Relaxed surfaces of Ti3InO (Pm-3m)

Miller indices refer to the conventional cell with roughly a = 4.2 Å. A slab's termination, or an adsorbate's site, needn't be the most stable one. Unless it was free, the lattice is the bulk crystal's, which may come from another functional.

A (100) slab (3 In, 3 O and 9 Ti atoms, net moment 5.9 μB), relaxed in r2SCAN with the first 5 atoms held:
15
Lattice="4.2015 0 0 0 4.2015 0 0 0 25.2038" pbc="T T F"
Ti 2.101 0 11.552
Ti 0 2.101 11.552
O 2.101 2.101 11.552
In 0 0 13.652
Ti 2.101 2.101 13.652
O 2.101 2.101 7.21
Ti 2.101 0 7.558
Ti 0 2.101 7.558
Ti 2.101 2.101 9.438
In 0 0 9.492
O 2.101 2.101 15.719
Ti 2.101 0 15.808
Ti 0 2.101 15.808
Ti 2.101 2.101 17.747
In 0 0 17.915

A (111) slab (5 In, 5 O and 15 Ti atoms, net moment 15.8 μB), relaxed in r2SCAN with the first 10 atoms held:
25
Lattice="5.9418 0 0 2.9709 5.1458 0 0 0 25.6158" pbc="T T F"
In 0 0 10.989
Ti 2.971 0 10.989
Ti 1.485 2.573 10.989
Ti 4.456 2.573 10.989
O 2.971 1.715 12.201
Ti 1.485 0.858 13.414
Ti 4.456 0.858 13.414
Ti 2.971 3.431 13.414
In 5.942 3.431 13.414
O 0 0 14.627
O 0 0 7.752
In 2.971 1.715 8.511
Ti 5.942 1.777 8.534
Ti 4.51 4.257 8.534
Ti 7.374 4.257 8.534
O 5.942 3.431 9.786
Ti 5.942 1.704 15.844
Ti 4.446 4.294 15.844
Ti 7.437 4.294 15.844
In 2.971 1.715 15.852
O 5.942 3.431 17.03
Ti 4.458 2.574 18.219
Ti 7.425 2.574 18.219
Ti 5.942 5.143 18.219
In 0 0 18.454

A (211) slab (6 In, 6 O and 18 Ti atoms, net moment 17.5 μB), relaxed in r2SCAN with the first 13 atoms held:
30
Lattice="5.9418 0 0 0 7.2772 0 0 0 24.9915" pbc="T T F"
In 0 2.426 10.781
Ti 2.971 2.426 10.781
O 0 6.064 10.781
Ti 1.485 4.851 11.638
Ti 4.456 4.851 11.638
Ti 0 0 12.496
In 2.971 0 12.496
O 2.971 3.639 12.496
Ti 1.485 2.426 13.353
Ti 4.456 2.426 13.353
O 0 1.213 14.211
In 0 4.851 14.211
Ti 2.971 4.851 14.211
In 0 0.119 7.321
Ti 2.971 0.042 7.515
Ti 1.536 2.403 8.239
Ti 4.406 2.403 8.239
In 2.971 4.821 8.975
Ti 0 4.904 9.011
O 2.971 1.203 9.161
Ti 1.485 7.232 9.913
Ti 4.456 7.232 9.913
Ti 1.485 7.264 15.079
Ti 4.457 7.264 15.079
Ti 0 2.344 15.93
In 2.971 2.371 15.977
O 2.971 6.153 15.989
Ti 1.586 4.8 16.645
Ti 4.356 4.8 16.645
O 0 3.891 17.216

A (221) slab (16 In, 16 O and 48 Ti atoms, net moment 38.4 μB), relaxed in r2SCAN:
80
Lattice="5.9418 0 0 0 17.8255 0 0 0 25.904" pbc="T T F"
In 0 17.794 7.31
Ti 2.971 0.216 7.434
O 2.971 2.08 8.057
Ti 1.561 6.372 8.206
Ti 4.381 6.372 8.206
Ti 1.468 15.499 8.179
Ti 4.474 15.499 8.179
O 0 11.071 8.456
In 0 3.959 8.608
In 2.971 12.992 8.613
Ti 2.971 3.915 8.68
Ti 0 12.992 8.741
Ti 1.47 1.436 9.367
Ti 4.472 1.436 9.367
Ti 1.565 10.412 9.396
Ti 4.376 10.412 9.396
O 0 14.912 9.518
O 2.971 5.848 9.556
In 0 7.926 10.083
Ti 2.971 7.889 10.188
In 2.971 16.877 10.192
Ti 0 16.851 10.328
O 0 1.049 10.826
O 2.971 9.89 10.817
Ti 1.441 5.381 10.853
Ti 4.501 5.381 10.853
Ti 1.484 14.324 10.887
Ti 4.458 14.324 10.887
Ti 2.971 11.906 11.441
In 2.971 2.939 11.489
Ti 0 2.991 11.54
In 0 11.889 11.576
Ti 1.473 9.461 12.228
Ti 4.468 9.461 12.228
Ti 1.449 0.55 12.3
Ti 4.493 0.55 12.3
O 0 4.938 12.291
O 2.971 13.846 12.274
Ti 0 6.947 12.89
In 2.971 6.944 12.9
In 0 15.833 13.004
Ti 2.971 15.83 13.014
O 2.971 0.014 13.613
Ti 1.522 4.402 13.604
Ti 4.42 4.402 13.604
O 0 8.931 13.63
Ti 1.497 13.316 13.676
Ti 4.444 13.316 13.676
In 2.971 10.888 14.328
In 0 2.012 14.415
Ti 2.971 1.961 14.364
Ti 0 10.871 14.463
Ti 1.487 8.453 15.017
Ti 4.454 8.453 15.017
O 2.971 3.902 15.078
O 0 12.887 15.087
Ti 1.53 17.396 15.051
Ti 4.412 17.396 15.051
Ti 2.971 5.926 15.576
In 0 5.9 15.712
Ti 0 14.888 15.716
In 2.971 14.851 15.821
O 0 16.929 16.348
O 2.971 7.865 16.386
Ti 1.501 3.515 16.537
Ti 4.441 3.515 16.537
Ti 1.406 12.365 16.508
Ti 4.536 12.365 16.508
Ti 0 1.037 17.224
Ti 2.971 9.785 17.163
In 2.971 0.992 17.296
In 0 9.785 17.291
O 2.971 11.706 17.448
Ti 1.503 7.278 17.725
Ti 4.439 7.278 17.725
Ti 1.41 16.405 17.698
Ti 4.532 16.405 17.698
O 0 2.871 17.847
Ti 0 4.735 18.47
In 2.971 4.983 18.594
